Relaxed structures: amorphous In69Zn23Sn8 oxide

A learned potential made each cell by melting and quenching, and DFT then relaxed it at 0 K.

A cell of the glass, with its volume free (In28O57Sn3Zn9), relaxed in r2SCAN+rVV10:
97
Lattice="10.8118 0 0 0 10.8118 0 0 0 10.8118" pbc="T T T"
O 8.594 1.367 0.258
Zn 1.327 2.337 0.51
O 6.56 9.897 0.544
O 3.056 3.113 0.55
O 1.597 9.154 0.593
In 5.258 8.232 0.651
O 6.942 7.032 0.815
In 3.581 5.081 0.888
In 8.714 8.058 0.86
O 3.403 0.479 1.124
In 10.637 10.499 1.1
O 7.934 4.392 1.35
Zn 0.669 5.946 1.301
O 5.695 2.22 1.548
In 9.478 2.919 1.559
In 7.164 0.579 1.86
O 10.255 7.205 2.041
O 8.89 9.837 2.119
O 0.246 1.569 2.182
Zn 3.816 1.967 2.289
O 5.002 5.119 2.426
O 2.278 5.829 2.39
O 4.219 8.228 2.407
In 2.811 9.713 2.401
O 10.633 4.454 2.474
Sn 6.526 3.87 2.695
O 8.059 2.238 2.965
O 0.861 9.999 3.209
In 9.336 5.8 3.431
Zn 3.933 6.563 3.474
O 3.075 2.924 3.635
Zn 0.287 8.238 3.613
O 6.526 10.412 3.588
In 1.529 4.287 3.751
Zn 8.325 9.411 3.937
O 7.437 5.303 3.96
O 5.905 2.897 4.325
In 0.332 0.9 4.383
O 9.358 7.768 4.387
O 3.446 10.072 4.432
In 7.55 1.748 4.934
O 3.08 5.335 4.883
Sn 5.319 9.487 4.906
O 9.169 0.214 4.951
O 4.883 7.466 4.995
O 10.753 5.333 5.069
O 0.9 2.765 5.23
In 4.276 3.649 5.301
O 1.335 7.882 5.444
In 6.645 6.488 5.498
O 7.117 8.66 5.559
Zn 10.232 3.717 6.104
O 6.465 0.448 6.165
O 3.727 1.859 6.21
O 8.509 3.002 6.232
In 10.186 7.117 6.194
In 2.292 9.548 6.292
O 1.168 0.466 6.425
In 2.146 6.058 6.534
O 5.73 4.761 6.627
In 8.219 10.163 6.705
O 8.31 6.167 6.793
O 4.366 9.684 6.863
Sn 1.978 2.278 7.145
Zn 7.576 4.285 7.277
O 2.924 4.169 7.406
O 9.605 8.723 7.398
In 4.935 0.846 7.52
O 0.479 6.263 7.749
O 0.278 3.147 7.91
O 3.458 6.978 7.896
O 9.104 0.47 8.276
In 5.088 8.321 8.272
In 4.578 5.215 8.4
O 7 9.251 8.363
In 8.208 7.509 8.461
O 1.649 9.285 8.469
O 6.275 6.601 8.742
Zn 10.607 9.879 8.704
O 3.199 1.432 8.806
O 8.481 4.048 9.005
O 6.07 1.242 9.181
In 9.664 2.195 9.237
In 10.572 5.069 9.27
In 2.285 7.65 9.763
In 7.643 10.703 9.782
O 4.103 9.196 9.871
O 5.356 4.219 10.049
O 9.1 6.505 10.035
In 2.523 10.628 10.033
O 0.614 0.81 10.205
O 9.463 9.428 10.284
In 4.756 2.222 10.42
In 7.243 5.27 10.402
O 1.391 5.87 10.372
O 4.048 6.67 10.527
O 10.643 3.458 10.666

A cell of the glass, with its volume free (In28O58Sn3Zn10), relaxed in r2SCAN+rVV10:
99
Lattice="10.948 0 0 0 10.948 0 0 0 10.948" pbc="T T T"
In 0.652 9.243 0.16
O 6.877 6.788 0.351
O 2.172 7.912 0.535
In 4.223 2.128 0.633
O 9.563 8.376 0.574
O 4.657 8.924 0.917
O 7.501 3.345 0.955
In 6.102 4.848 1.332
Sn 8.762 6.605 1.35
O 0.631 2.672 1.37
O 9.091 0.725 1.486
O 5.712 1.062 1.519
Zn 0.862 4.592 1.562
O 4.277 5.7 1.586
O 7.235 9.886 1.707
O 0.341 10.238 2.083
Sn 7.529 1.746 2.172
O 10.293 5.653 2.222
In 3.419 7.532 2.181
O 3.485 2.812 2.467
In 9.182 9.578 2.532
In 5.376 10.081 2.521
In 10.748 1.419 2.724
O 7.587 5.37 2.678
O 1.963 5.845 2.743
O 8.234 7.754 2.975
O 9.136 2.724 3.349
In 3.365 4.579 3.527
Zn 0.532 6.836 3.494
O 5.078 8.128 3.601
Zn 9.191 4.642 3.677
Zn 3.192 1.486 3.834
O 2.361 8.413 3.761
In 6.591 6.76 4.028
O 4.176 10.716 4.04
O 6.891 1.433 4.051
O 10.512 8.415 4.117
In 1.023 9.926 4.081
O 9.505 0.037 4.205
O 5.279 5.029 4.172
O 1.317 1.089 4.252
O 10.477 5.723 4.866
O 4.266 2.231 5.331
In 3.742 8.619 5.322
In 8.627 2.144 5.373
O 2.387 4.446 5.429
Zn 9.506 7.349 5.375
In 5.57 0.524 5.549
O 7.899 4.229 5.482
In 5.854 3.627 5.582
O 10.672 3.034 5.84
O 7.655 7.101 5.778
In 9.314 10.023 6.036
O 0.746 10.167 6.214
Sn 0.539 4.781 6.298
O 4.984 7.189 6.34
In 0.588 1.28 6.472
O 2.27 7.49 6.507
O 7.198 10.149 6.526
O 6.809 1.977 6.614
Zn 3.125 3.075 6.725
O 4.426 10.1 6.722
O 9.419 0.92 6.983
In 8.061 5.492 7.16
O 9.835 8.38 7.169
O 4.685 4.186 7.321
In 3.539 5.989 7.311
In 6.206 8.507 7.35
O 10.077 5.524 7.611
In 1.013 8.639 7.642
O 2.202 1.697 7.673
O 1.759 4.973 7.907
In 7.35 0.634 8.212
In 3.58 0.27 8.496
O 7.422 7.147 8.455
O 5.359 1.263 8.835
Zn 5.578 3.176 8.805
O 7.141 4.426 8.794
O 2.382 9.571 8.968
In 9.201 7.932 9.243
O 5.402 9.153 9.208
O 10.598 3.304 9.443
O 4.259 6.418 9.359
O 0.319 7.664 9.41
In 0.307 5.393 9.454
Zn 6.217 6.051 9.546
O 8.13 9.798 9.522
O 8.114 1.661 9.771
O 0.098 0.046 10.128
In 8.651 3.612 10.1
In 3.651 8.348 10.052
In 0.97 2.009 10.344
O 2.877 1.197 10.403
Zn 9.19 0.267 10.513
O 9.296 5.714 10.467
O 4.961 3.853 10.632
Zn 3.48 5.201 10.741
O 1.713 4.674 10.785
In 6.652 8.987 10.89

A cell of the glass, with its volume free (In28O59Sn4Zn9), relaxed in r2SCAN+rVV10:
100
Lattice="10.9666 0 0 0 10.9666 0 0 0 10.9666" pbc="T T T"
O 5.91 0.451 0.014
In 5.815 2.79 0.047
O 4.024 4.253 0.028
O 0.384 1.57 0.089
O 10.147 7.239 0.093
Zn 7.859 10.825 0.098
O 4.389 7.967 0.396
In 9.481 2.842 0.504
Zn 0.328 5.546 0.473
Zn 8.242 7.914 0.634
O 7.522 3.587 1.1
In 3.482 6.308 1.23
O 9.098 9.722 1.336
Zn 6.802 5.413 1.454
In 0.013 8.649 1.46
Zn 0.727 0.677 1.723
O 4.832 2.142 1.849
O 10.335 4.364 1.762
In 3.196 3.38 1.93
O 7.426 1.001 1.96
O 1.935 5.017 1.977
In 5.504 0.078 2.127
O 5.052 5.42 2.217
O 9.923 1.538 2.447
O 7.873 6.953 2.423
O 1.813 1.946 2.84
O 2.755 7.564 2.844
O 0.611 10.096 2.794
O 3.69 10.317 2.808
O 10.874 7.182 2.989
Zn 7.921 2.636 3.079
Sn 8.679 10.821 3.065
In 9.353 5.691 3.198
O 6.855 9.643 3.163
In 0.044 3.057 3.435
Zn 5.426 2.496 3.804
In 1.58 6.16 3.804
O 3.79 3.551 4.03
O 6.667 3.892 3.963
In 3.978 8.684 4.038
O 9.182 3.812 4.146
In 2.904 0.779 4.319
In 5.129 5.3 4.281
Sn 7.587 8.108 4.251
O 9.296 9.312 4.326
O 5.666 7.376 4.426
O 5.092 0.772 4.467
In 0.367 9.015 4.549
O 8.138 1.004 4.615
O 0.77 4.472 4.74
O 8.611 6.524 5.054
O 3.227 5.879 5.241
O 2.067 10.028 5.26
Zn 7.893 4.165 5.622
O 0.723 7.289 5.646
In 2.529 3.885 5.673
In 6.589 0.371 5.876
O 2.169 1.88 5.991
O 7.054 9.034 6.114
O 6.115 5.241 6.248
O 3.914 8.39 6.164
Zn 10.066 6.387 6.392
O 7.034 2.531 6.613
In 5.609 7.262 6.671
In 2.464 6.908 6.923
O 4.438 0.446 7.153
O 9.348 4.652 7.248
In 2.918 9.953 7.221
O 3.675 3.881 7.436
In 5.703 3.764 7.692
O 1.253 5.356 7.673
O 7.284 0.104 7.919
In 3.019 1.93 8.021
O 10.333 1.996 8.004
In 8.145 9.048 8.041
O 9.528 7.285 8.102
O 6.948 7.181 8.205
O 1.786 8.391 8.241
In 8.223 2.031 8.26
Sn 0.011 3.907 8.275
O 4.136 6.503 8.419
O 1.896 0.264 8.634
O 10.035 9.967 8.665
O 4.416 9.284 8.946
In 5.447 0.116 9.016
O 4.942 2.222 9.141
In 8.334 5.642 9.079
O 1.674 3.182 9.162
O 7.21 3.787 9.168
In 2.937 4.927 9.294
In 10.955 8.152 9.303
Sn 0.041 0.581 9.384
In 5.746 7.67 9.84
O 10.061 4.485 9.988
O 8.853 1.293 10.144
In 2.825 8.585 10.141
O 7.413 9.103 10.103
O 1.949 6.473 10.544
O 7.201 6.357 10.757
O 1.036 9.463 10.76

A cell of the glass, with its volume free (In28O57Sn3Zn9), relaxed in r2SCAN+rVV10:
97
Lattice="10.8722 0 0 0 10.8722 0 0 0 10.8722" pbc="T T T"
O 4.164 3.305 0.108
O 6.591 5.745 0.107
O 7.202 2.709 0.287
O 4.525 10.846 0.512
In 0.449 8.709 0.736
Zn 8.608 1.522 0.917
O 9.482 4.966 0.922
O 6.54 8.718 1.019
In 2.962 4.722 1.141
In 5.324 7.09 1.145
O 9.397 7.681 1.107
Zn 6.321 10.604 1.117
In 0.104 3.284 1.2
In 7.494 4.389 1.315
In 3.48 1.568 1.439
Zn 3.376 9.451 1.48
O 2.002 2.924 2.085
O 1.249 7.197 2.076
Zn 7.922 8.199 2.226
O 7.25 0.767 2.449
O 9.824 1.915 2.411
O 10.629 9.897 2.445
In 10.307 6.32 2.521
O 4.174 8.073 2.645
O 2.736 10.781 2.735
O 6.654 6.653 3.015
O 0.014 4.432 3.105
O 3.37 5.188 3.066
O 4.603 1.984 3.184
O 7.684 3.892 3.286
In 8.998 0.087 3.387
In 2.586 7.014 3.731
O 7.747 9.202 3.937
In 6.477 2.19 4.027
In 1.954 3.843 4
In 1.123 10.266 4.017
In 9.575 3.153 4.202
Zn 3.943 0.518 4.323
In 5.641 8.097 4.256
O 9.474 6.869 4.395
In 7.373 5.518 4.662
O 8.388 1.552 4.919
O 1.893 8.577 4.966
O 0.497 2.632 5.102
O 1.526 5.68 5.111
O 4.68 9.669 5.235
O 10.071 10.25 5.225
O 2.285 0.492 5.377
O 4.115 6.951 5.469
Sn 8.921 8.558 5.522
O 6.219 3.939 5.6
O 5.459 1.296 5.721
O 2.958 3.456 5.805
O 8.953 4.571 5.825
O 7.167 7.4 5.83
In 10.647 5.821 6.19
Zn 3.034 5.465 6.49
Sn 3.258 8.569 6.478
Zn 9.191 0.855 6.596
Sn 1.651 1.919 6.565
In 4.651 2.891 6.811
In 5.879 10.5 6.835
O 10.1 7.752 6.971
O 7.975 9.949 7.086
In 7.447 4.092 7.387
O 2.148 7.114 7.555
O 0.522 4.55 7.743
O 0.083 1.405 7.753
In 6.451 7.477 7.817
O 4.877 8.761 7.757
O 2.303 9.825 7.815
O 3.113 1.785 7.933
O 8.307 2.113 7.932
O 6.006 5.58 7.926
In 0.709 8.548 8.312
O 3.349 4.627 8.361
O 5.8 3.166 8.495
O 5.429 0.279 8.73
In 10.064 3.213 8.688
O 8.747 4.812 8.879
In 1.711 5.724 9.146
O 7.926 7.799 9.195
In 8.499 9.719 9.213
In 6.772 1.662 9.462
Zn 2.783 2.903 9.541
In 3.476 10.617 9.456
Zn 0.482 0.734 9.745
In 5.093 4.832 9.656
O 10.53 9.841 9.659
O 0.242 7.104 9.833
In 9.075 6.375 10.203
O 2.205 1.205 10.428
O 10.177 2.137 10.486
O 7.801 0.158 10.563
O 1.415 4.254 10.607
O 3.833 6.221 10.798
O 2.304 9.18 10.754

A cell of the glass, with its volume free (In28O58Sn3Zn10), relaxed in r2SCAN+rVV10:
99
Lattice="10.9125 0 0 0 10.9125 0 0 0 10.9125" pbc="T T T"
Zn 5.525 8.005 0.044
O 5.514 3.108 0.071
O 8.624 3.533 0.056
O 10.149 9.349 0.111
O 8.842 6.861 0.164
O 4.755 0.058 0.267
O 0.048 2.168 0.32
O 2.744 2.077 0.394
O 0.208 5.009 0.548
In 5.035 5.111 0.554
O 2.965 5.086 0.909
In 9.222 1.479 1.23
In 1.541 3.511 1.335
O 1.862 7.773 1.287
In 6.599 10.727 1.326
In 8.92 5.184 1.424
O 6.881 8.57 1.397
In 1.036 9.654 1.378
Sn 8.986 8.471 1.508
O 4.735 7.018 1.639
In 3.685 0.941 1.99
O 6.717 5.005 1.956
O 8.559 10.442 1.986
Zn 6 3.18 2.238
O 7.408 1.918 2.338
O 1.929 0.127 2.709
In 2.973 6.627 2.784
O 8.694 6.928 2.792
In 6.439 6.999 2.792
O 10.565 9.034 2.879
O 4.361 2.644 3.033
O 5.276 10.728 3.015
O 10.03 1.403 3.201
O 9.369 4.339 3.291
O 1.552 3.152 3.402
O 1.022 5.982 3.418
Zn 9.394 10.425 3.891
In 8.487 2.631 4.104
O 4.272 5.49 4.082
In 0.962 1.182 4.227
O 2.576 8.183 4.173
In 0.48 7.733 4.318
In 0.255 4.421 4.55
Zn 8.499 5.804 4.476
O 7.739 9.621 4.507
In 3.423 3.622 4.673
O 6.893 6.954 4.775
Sn 6.16 10.794 4.776
O 7.462 1.349 5.397
O 10.494 0.166 5.518
O 7.343 4.211 5.474
O 2.249 2.009 5.724
O 9.99 2.919 5.718
O 9.962 8.354 5.713
O 4.895 1.113 5.83
In 5.626 5.672 5.814
O 9.955 5.693 5.78
O 1.836 4.596 6.036
In 3.475 8.599 5.977
O 5.539 9.378 6.124
O 2.217 10.272 6.099
In 7.843 8.43 6.246
O 4.666 3.911 6.463
In 6.247 2.606 6.674
Zn 8.867 4.257 6.827
O 1.404 7.753 6.836
O 4.095 6.812 6.877
In 0.332 9.619 6.856
Sn 3.308 0.774 6.966
In 9.399 1.273 7.015
Zn 1.442 3.143 7.217
Zn 2.421 5.979 7.223
O 6.812 6.903 7.394
In 10.598 6.682 7.523
O 7.997 10.467 7.493
O 8.038 2.714 7.903
O 3.945 10.168 8.189
In 6.019 10.364 8.21
O 9.293 8.13 8.272
O 0.062 2.636 8.411
O 10.617 10.903 8.4
O 2.722 1.922 8.487
O 9.26 5.282 8.484
Zn 5.056 7.108 8.511
O 5.646 1.552 8.576
O 1.245 5.722 8.812
In 7.888 6.791 9.237
In 8.935 9.913 9.405
O 6.748 8.923 9.557
In 1.106 1.172 9.729
In 7.171 2.509 9.83
In 10.345 4.029 9.791
O 5.996 6.117 9.946
O 3.755 7.745 9.883
Zn 4.215 1.883 10.019
Zn 3.51 9.669 10.056
O 7.946 0.659 10.521
O 1.827 10.344 10.518
In 1.882 6.514 10.626

A cell of the glass, with its volume free (In28O57Sn3Zn9), relaxed in r2SCAN+rVV10:
97
Lattice="10.8239 0 0 0 10.8239 0 0 0 10.8239" pbc="T T T"
In 9.876 3.284 0.16
O 6.043 4.278 0.438
O 6.063 0.09 0.564
In 2.029 3.946 0.621
O 2.229 7.419 0.627
O 7.808 7.577 0.698
O 3.786 2.212 0.777
O 4.973 7.825 0.753
O 0.925 2.222 0.885
In 7.629 1.344 1.187
O 8.72 10.235 1.281
O 3.461 5.244 1.444
In 10.677 0.418 1.643
In 9.599 6.462 1.57
In 3.4 9.066 1.582
In 6.535 9.067 1.573
O 9.397 2.225 1.935
O 0.422 5.025 1.962
Zn 4.774 1.182 2.247
O 2.146 10.806 2.188
In 5.123 4.128 2.381
Zn 1.925 6.224 2.477
O 6.346 2.354 2.606
O 8.347 5.022 2.66
O 4.828 10.146 2.767
O 2.608 7.92 3.135
Zn 2.259 1.491 3.384
O 3.693 2.828 3.414
O 9.446 7.543 3.388
In 9.933 3.751 3.465
O 6.706 8.34 3.508
O 10.693 10.493 3.566
O 7.369 0.019 3.792
O 5.366 5.653 3.778
In 7.494 6.437 3.876
In 8.867 9.428 3.934
O 0.926 2.712 4.258
In 1.889 9.499 4.255
O 2.34 5.584 4.373
Zn 3.908 6.957 4.443
In 7.143 1.937 4.727
O 9.206 2.145 4.671
Sn 5.684 9.874 4.666
In 2.718 3.647 5.081
O 9.885 5.098 5.061
O 1.852 0.481 5.247
O 3.942 8.953 5.151
O 5.266 0.955 5.253
Sn 10.709 1.018 5.283
In 0.713 6.121 5.64
O 7.081 3.769 5.708
Zn 5.582 4.967 5.671
O 1.353 8.107 5.744
O 7.082 6.427 5.916
O 9.674 10.043 5.857
O 6.89 9.127 6.124
O 4.333 6.559 6.452
O 4.3 3.627 6.562
In 8.499 5.096 6.628
O 1.685 4.516 6.829
Zn 5.252 1.838 6.95
Zn 10.698 8.717 7.045
O 7.349 1.369 7.054
In 3.082 8.413 7.094
O 10.473 1.56 7.242
O 10.387 6.777 7.301
In 8.067 10.293 7.345
In 6.288 7.587 7.581
In 3.474 5.222 7.806
O 4.777 9.006 8.01
In 0.719 3.2 8.093
O 9.504 3.995 8.085
O 1.51 9.441 8.069
Zn 8.56 2.286 8.169
Zn 0.477 0.243 8.538
O 7.903 6.366 8.502
O 9.728 9.798 8.523
O 5.034 1.451 8.812
O 2.637 6.963 8.832
O 1.809 1.669 8.924
In 10.013 5.939 9.145
O 7.148 9.314 9.092
O 5.299 6.206 9.186
In 5.268 10.281 9.52
O 3.39 4.406 9.74
O 0.587 4.371 9.896
In 1.392 8.537 9.928
O 8.483 1.996 10.114
In 4.951 3.014 10.067
In 8.899 9.103 10.302
In 7.035 5.932 10.394
O 10.383 7.557 10.515
O 3.358 9.923 10.46
Sn 3.811 6.483 10.55
O 0.526 10.398 10.663
In 2.334 0.875 10.761
O 8.954 5.135 10.816
